Relaxed point defects in Ba5KB3O9Te (I4/mcm)

Each is one defect in a periodic cell, named by the atoms that it adds and removes. Nearby atoms may have rearranged, and its site needn't be the most stable one. Unless it was free, the lattice is the bulk crystal's, which may come from another functional.

One interstitial H atom (B12Ba20HK4O36Te4, charge +1), loosely relaxed in r2SCAN:
77
Lattice="6.7527 6.7527 -7.7441 6.7527 6.7527 7.7441 6.7527 -6.7527 -7.7441" pbc="T T T"
Te 13.471 0.028 -11.602
O 11.843 3.416 -10.28
O 10.081 -1.533 -10.158
Ba 14.506 2.853 -9.861
Ba 10.801 1.003 -9.681
O 7.141 2.105 -7.753
O 9.443 2.697 -7.79
O 15.614 6.395 -7.788
Te 6.807 6.716 -7.75
Ba 8.953 -2.201 -7.694
Te 13.553 0.052 -7.69
O 8.867 0.395 -7.684
B 8.458 1.707 -7.731
O 16.195 4.094 -7.687
Ba 11.271 4.57 -7.722
O 13.891 4.683 -7.717
B 15.208 5.082 -7.737
Ba 17.5 5.748 -5.71
K 13.352 6.744 -5.669
Ba 5.761 -3.9 -5.592
K 6.753 0.016 -5.562
Ba 10.694 1.02 -5.56
Ba 7.746 3.939 -5.583
Ba 9.564 7.772 -5.587
Ba 14.546 2.966 -5.491
O 16.824 8.357 -5.341
O 8.357 -3.295 -5.157
O 5.117 3.354 -5.168
O 11.907 3.472 -5.162
O 10.185 5.161 -5.165
O 10.083 -1.609 -5.149
B 15.759 8.847 -4.66
B 4.53 2.249 -4.552
B 8.978 -2.21 -4.542
B 11.269 4.545 -4.541
O 8.503 1.756 -4.387
O 11.747 8.513 -4.368
O 5.024 -1.743 -4.34
O 15.282 5.409 -4.228
H 15.368 7.014 -3.822
O 15.219 8.003 -3.602
O 5.029 1.773 -3.356
O 8.501 -1.727 -3.34
O 11.725 5.007 -3.321
B 8.972 2.243 -3.185
B 11.286 8.991 -3.156
B 4.517 -2.219 -3.146
B 15.747 4.711 -3.106
O 15.114 3.546 -2.697
O 10.068 1.641 -2.563
O 8.349 3.334 -2.58
O 3.433 -1.583 -2.542
O 10.193 8.391 -2.533
O 11.927 10.071 -2.549
K 6.738 0 -2.159
Ba 10.683 -0.994 -2.146
Ba 2.844 1.041 -2.133
Ba 12.501 2.837 -2.125
Ba 5.741 3.941 -2.116
Ba 9.549 5.782 -2.12
Ba 14.53 10.646 -2.145
K 13.335 6.729 -2.02
Ba 8.946 2.224 -0.075
O 4.648 0.423 0.013
B 5.038 1.743 0.022
O 4.05 2.724 0.001
O 10.782 4.068 0.049
O 13.088 4.645 0.001
B 11.769 5.049 0.03
O 11.382 6.369 0.033
Ba 11.269 8.981 0.026
O 6.356 2.148 0.061
Ba 5.735 3.951 2.178
Ba 9.594 5.786 2.187
O 10.186 8.38 2.594
O 8.379 3.278 2.869
Te 6.78 6.78 3.89

One interstitial H atom (B12Ba20HK4O36Te4, charge -1), loosely relaxed in r2SCAN:
77
Lattice="6.7527 6.7527 -7.7441 6.7527 6.7527 7.7441 6.7527 -6.7527 -7.7441" pbc="T T T"
Te 13.465 0.007 -11.598
O 10.052 -1.619 -10.384
O 11.846 3.394 -10.256
Ba 14.499 2.867 -9.917
Ba 10.688 0.904 -9.721
Ba 8.993 -2.232 -7.746
H 11.282 -1.084 -7.742
O 8.662 0.394 -7.743
B 8.352 1.731 -7.743
O 7.065 2.215 -7.745
O 9.408 2.649 -7.743
O 16.198 4.138 -7.744
Ba 11.257 4.529 -7.743
O 13.875 4.658 -7.743
B 15.181 5.091 -7.744
O 15.55 6.419 -7.746
Ba 10.692 0.909 -5.772
Ba 5.737 -3.938 -5.617
K 6.769 -0.011 -5.588
Ba 14.494 2.872 -5.57
Ba 17.386 5.783 -5.599
K 13.497 6.815 -5.612
Ba 9.609 7.786 -5.572
Ba 7.732 3.896 -5.549
O 16.805 8.395 -5.269
O 5.104 3.335 -5.235
O 11.847 3.393 -5.23
O 10.197 5.159 -5.163
O 8.325 -3.302 -5.111
O 10.053 -1.619 -5.104
B 11.297 4.506 -4.602
B 15.754 8.978 -4.564
B 8.938 -2.198 -4.519
B 4.541 2.278 -4.527
O 8.608 1.715 -4.407
O 15.194 5.075 -4.407
O 11.808 8.637 -4.439
O 5.084 -1.773 -4.324
Te 13.465 0.007 -3.889
O 11.836 4.981 -3.419
O 8.444 -1.677 -3.338
O 5.058 1.888 -3.305
O 15.363 8.471 -3.338
B 8.999 2.225 -3.182
B 15.69 4.555 -3.226
B 11.292 9.032 -3.218
B 4.544 -2.245 -3.141
O 10.192 8.356 -2.689
O 3.445 -1.591 -2.58
O 8.331 3.325 -2.635
O 15.08 3.45 -2.635
O 10.051 1.642 -2.477
O 11.857 10.09 -2.513
Ba 2.853 1.033 -2.173
Ba 9.638 5.741 -2.2
K 13.523 6.742 -2.16
Ba 14.479 10.651 -2.196
Ba 10.647 -0.977 -2.142
K 6.745 0.066 -2.133
Ba 12.495 2.822 -2.132
Ba 5.707 4.061 -1.988
Te 0.07 0.004 -0.001
O 4.704 0.347 0
B 5.02 1.682 0
O 6.312 2.164 -0.001
Ba 8.936 2.264 0.004
O 3.972 2.595 0
O 10.799 4.072 -0.001
O 13.116 4.572 0.001
B 11.818 5.025 -0.002
O 11.474 6.353 -0.002
Te 7.335 6.986 -0.004
Ba 11.183 8.937 -0.006
Ba 5.706 4.051 1.992
Ba 9.639 5.736 2.201
O 8.333 3.326 2.633
O 10.195 8.352 2.688
